Relaxed structures: P21/m V2O5(001) on R-3m Ba3Nb2O8(0001)

3 cells of V2O5(001) on 2 of Ba3Nb2O8(0001), with [100] along [1-210]; the film is strained by −2.3% and −3.9% in the plane and +4.6% along its normal. The learned potential PET-MAD placed the film on the substrate, for up to three pairs of terminations. DFT then relaxed up to 6 Å on each side of the interface, with the rest of the substrate held and the rest of the film rigid, and the same atoms of each slab alone.

The interface (18 Ba, 12 Nb, 138 O and 36 V atoms), relaxed in r2SCAN+rVV10:
204
Lattice="6.0061 0 0 0 10.4028 0 0 0 57.6" pbc="T T F"
Ba 3 5.2 6.872
Ba 6.003 10.402 6.872
O 2.592 0.048 7.45
O 5.595 5.249 7.45
O 4.671 2.223 7.464
O 1.748 2.94 7.474
O 1.668 7.424 7.464
O 4.751 8.142 7.474
Nb 3.003 1.732 8.084
Nb 0 6.933 8.084
O 3.012 5.19 9.306
O 0.009 10.392 9.306
Ba 5.999 3.478 9.522
Ba 2.996 8.679 9.522
O 3.01 1.703 9.93
O 0.007 6.904 9.93
Nb 0 0 11.153
Nb 3.003 5.202 11.153
O 0 1.741 11.767
O 1.495 4.331 11.767
O 4.511 4.331 11.767
O 3.003 6.943 11.767
O 1.508 9.532 11.767
O 4.498 9.532 11.767
Ba 3.003 1.734 12.464
Ba 0 6.935 12.464
Ba 0 3.468 13.858
Ba 3.003 8.669 13.858
O 1.508 0.871 14.555
O 4.498 0.871 14.555
O 3.003 3.46 14.555
O 1.495 6.072 14.555
O 4.511 6.072 14.555
O 0 8.662 14.555
Nb 0 0 15.18
Nb 3.003 5.201 15.18
O 0 3.468 16.419
O 3.003 8.669 16.419
Ba 3.003 1.734 16.719
Ba 0 6.935 16.719
O 0 0 17.019
O 3.003 5.201 17.019
Nb 0 3.468 18.259
Nb 3.003 8.669 18.259
O 3.003 0.007 18.883
O 1.508 2.597 18.883
O 4.498 2.597 18.883
O 0 5.209 18.883
O 1.495 7.798 18.883
O 4.511 7.798 18.883
Ba 0 0 19.58
Ba 3.003 5.201 19.58
Ba 3.003 1.734 20.975
Ba 0 6.935 20.975
O 0 1.726 21.671
O 1.508 4.338 21.671
O 4.498 4.338 21.671
O 3.003 6.928 21.671
O 1.495 9.54 21.671
O 4.511 9.54 21.671
Nb 6.003 3.485 22.294
Nb 3.004 8.66 22.299
O 5.714 6.986 23.477
O 3.379 1.675 23.561
Ba 3.234 5.196 23.91
Ba 5.755 10.388 23.911
O 5.921 3.744 24.119
O 3.072 8.588 24.146
Nb 0.067 6.977 25.293
Nb 2.933 1.699 25.367
O 1.107 1.496 25.613
O 1.526 5.969 25.792
O 0.393 8.686 25.874
O 3.414 3.345 26.036
O 4.591 6.266 26.134
O 3.912 0.352 26.157
Ba 5.993 3.687 26.648
Ba 2.993 8.389 26.707
O 0.899 1.929 28.828
O 0.947 8.725 28.823
O 0.896 5.301 28.858
O 3.197 8.761 30.231
V 1.338 1.856 30.341
O 3.196 1.86 30.25
O 3.199 5.315 30.265
V 1.346 5.312 30.371
V 1.331 8.776 30.35
O 1.354 0.113 30.924
O 1.357 3.58 30.991
O 1.353 7.042 30.985
O 5.59 1.845 31.218
O 5.592 5.31 31.238
O 5.583 8.78 31.209
V 4.049 1.847 31.739
V 4.043 8.78 31.735
V 4.053 5.313 31.759
O 3.745 0.11 32.234
O 3.751 7.052 32.25
O 3.751 3.579 32.253
O 2.021 1.837 32.623
O 2.023 5.31 32.639
O 2.021 8.782 32.613
V 1.731 0.107 33.157
V 1.724 3.57 33.156
V 1.723 7.045 33.153
O 0.19 0.105 33.673
O 0.187 3.571 33.681
O 0.187 7.047 33.678
O 4.426 1.85 33.924
O 4.424 5.322 33.926
O 4.428 8.792 33.922
O 2.586 0.099 34.618
V 4.451 0.138 34.559
O 2.586 3.562 34.62
V 4.442 3.604 34.561
O 2.586 7.048 34.617
V 4.443 7.077 34.561
O 4.797 0.17 36.081
O 0.99 1.753 36.088
O 4.797 3.638 36.081
O 0.99 5.221 36.088
O 4.797 7.105 36.081
O 0.99 8.688 36.088
V 1.314 1.804 37.629
O 3.161 1.843 37.563
V 1.314 5.272 37.629
O 3.161 5.311 37.563
V 1.314 8.739 37.629
O 3.161 8.778 37.563
O 1.319 0.109 38.27
O 1.319 3.577 38.27
O 1.319 7.045 38.27
O 5.545 1.918 38.462
O 5.545 5.385 38.462
O 5.545 8.853 38.462
V 4.031 1.816 39.034
V 4.031 5.284 39.034
V 4.031 8.752 39.034
O 3.759 0.089 39.563
O 3.759 3.557 39.563
O 3.759 7.024 39.563
O 2.002 1.84 39.923
O 2.002 5.308 39.923
O 2.002 8.775 39.923
V 1.725 0.114 40.454
V 1.725 3.582 40.454
V 1.725 7.049 40.454
O 0.214 0.01 41.027
O 0.214 3.477 41.027
O 0.214 6.945 41.027
O 4.441 1.817 41.218
O 4.441 5.285 41.218
O 4.441 8.752 41.218
O 2.593 0.086 41.927
V 4.44 0.12 41.86
O 2.593 3.554 41.927
V 4.44 3.587 41.86
O 2.593 7.021 41.927
V 4.44 7.055 41.86
O 4.761 0.17 43.401
O 0.954 1.753 43.408
O 4.761 3.638 43.401
O 0.954 5.221 43.408
O 4.761 7.105 43.401
O 0.954 8.688 43.408
V 1.269 1.784 44.937
O 3.125 1.843 44.883
V 1.269 5.252 44.937
O 3.125 5.311 44.883
V 1.269 8.719 44.937
O 3.125 8.778 44.883
O 1.281 0.087 45.549
O 1.281 3.555 45.549
O 1.281 7.022 45.549
O 5.519 1.845 45.835
O 5.519 5.312 45.835
O 5.519 8.78 45.835
V 3.981 1.838 46.348
V 3.981 5.306 46.348
V 3.981 8.773 46.348
O 3.699 0.103 46.88
O 3.699 3.57 46.88
O 3.699 7.038 46.88
O 1.97 1.834 47.273
O 1.97 5.302 47.273
O 1.97 8.77 47.273
V 1.706 0.101 47.818
V 1.706 3.568 47.818
V 1.706 7.036 47.818
O 0.16 0.105 48.309
O 0.16 3.573 48.309
O 0.16 7.041 48.309
O 4.39 1.825 48.581
O 4.39 5.293 48.581
O 4.39 8.76 48.581
V 4.419 0.067 49.207
V 4.419 3.535 49.207
V 4.419 7.003 49.207
O 2.536 0.103 49.292
O 2.536 3.571 49.292
O 2.536 7.038 49.292
O 4.837 0.053 50.704
O 4.837 3.521 50.704
O 4.837 6.988 50.704

The strained slab of P21/m V2O5(001) alone (90 O and 36 V atoms), relaxed in r2SCAN+rVV10:
126
Lattice="6.0061 0 0 0 10.4028 0 0 0 35.84" pbc="T T F"
O 0.885 1.828 7.007
O 0.885 5.296 7.007
O 0.885 8.763 7.007
O 3.186 1.838 8.418
O 3.186 5.306 8.418
O 3.186 8.774 8.418
V 1.317 1.83 8.503
V 1.317 5.298 8.503
V 1.317 8.765 8.503
O 1.33 0.1 9.134
O 1.33 3.568 9.134
O 1.33 7.035 9.134
O 5.571 1.837 9.398
O 5.571 5.305 9.398
O 5.571 8.772 9.398
V 4.027 1.841 9.9
V 4.027 5.308 9.901
V 4.027 8.776 9.9
O 3.736 0.107 10.421
O 3.736 3.574 10.421
O 3.736 7.042 10.421
O 2.012 1.833 10.803
O 2.012 5.301 10.803
O 2.012 8.769 10.803
V 1.71 0.098 11.323
V 1.71 3.566 11.323
V 1.71 7.033 11.323
O 0.175 0.1 11.85
O 0.175 3.568 11.85
O 0.175 7.035 11.85
O 4.416 1.851 12.106
O 4.416 5.319 12.106
O 4.416 8.786 12.106
V 4.426 0.145 12.735
V 4.426 3.612 12.735
V 4.426 7.08 12.735
O 2.571 0.096 12.792
O 2.571 3.563 12.791
O 2.571 7.031 12.791
O 4.782 0.179 14.257
O 0.974 1.762 14.264
O 4.782 3.647 14.257
O 0.974 5.23 14.264
O 4.782 7.114 14.257
O 0.974 8.697 14.264
O 3.146 1.852 15.739
O 3.146 5.32 15.739
O 3.146 8.787 15.739
V 1.298 1.813 15.805
V 1.298 5.281 15.805
V 1.298 8.748 15.805
O 1.304 0.119 16.446
O 1.304 3.586 16.446
O 1.304 7.054 16.446
O 5.53 1.927 16.637
O 5.53 5.394 16.637
O 5.53 8.862 16.637
V 4.016 1.825 17.21
V 4.016 5.293 17.21
V 4.016 8.761 17.21
O 3.744 0.098 17.739
O 3.744 3.566 17.739
O 3.744 7.034 17.739
O 1.986 1.849 18.099
O 1.986 5.317 18.099
O 1.986 8.785 18.099
V 1.71 0.123 18.63
V 1.71 3.591 18.63
V 1.71 7.058 18.63
O 0.199 0.019 19.203
O 0.199 3.487 19.203
O 0.199 6.954 19.203
O 4.426 1.827 19.394
O 4.426 5.294 19.394
O 4.426 8.762 19.394
V 4.424 0.129 20.036
V 4.424 3.597 20.036
V 4.424 7.064 20.036
O 2.578 0.096 20.102
O 2.578 3.563 20.102
O 2.578 7.031 20.102
O 4.746 0.179 21.577
O 0.939 1.762 21.584
O 4.746 3.647 21.577
O 0.939 5.23 21.584
O 4.746 7.114 21.577
O 0.939 8.697 21.584
V 1.253 1.793 23.113
O 3.11 1.852 23.059
V 1.253 5.261 23.113
O 3.11 5.32 23.059
V 1.253 8.728 23.113
O 3.11 8.787 23.059
O 1.265 0.096 23.725
O 1.265 3.564 23.725
O 1.265 7.031 23.725
O 5.503 1.854 24.011
O 5.503 5.321 24.011
O 5.503 8.789 24.011
V 3.965 1.847 24.524
V 3.965 5.315 24.524
V 3.965 8.783 24.524
O 3.683 0.112 25.056
O 3.683 3.579 25.056
O 3.683 7.047 25.056
O 1.954 1.843 25.448
O 1.954 5.311 25.448
O 1.954 8.779 25.448
V 1.691 0.11 25.994
V 1.691 3.577 25.994
V 1.691 7.045 25.994
O 0.145 0.115 26.485
O 0.145 3.582 26.485
O 0.145 7.05 26.485
O 4.375 1.834 26.756
O 4.375 5.302 26.756
O 4.375 8.77 26.756
V 4.404 0.076 27.383
V 4.404 3.544 27.383
V 4.404 7.012 27.383
O 2.521 0.112 27.468
O 2.521 3.58 27.468
O 2.521 7.047 27.468
O 4.822 0.062 28.879
O 4.822 3.53 28.879
O 4.822 6.997 28.879
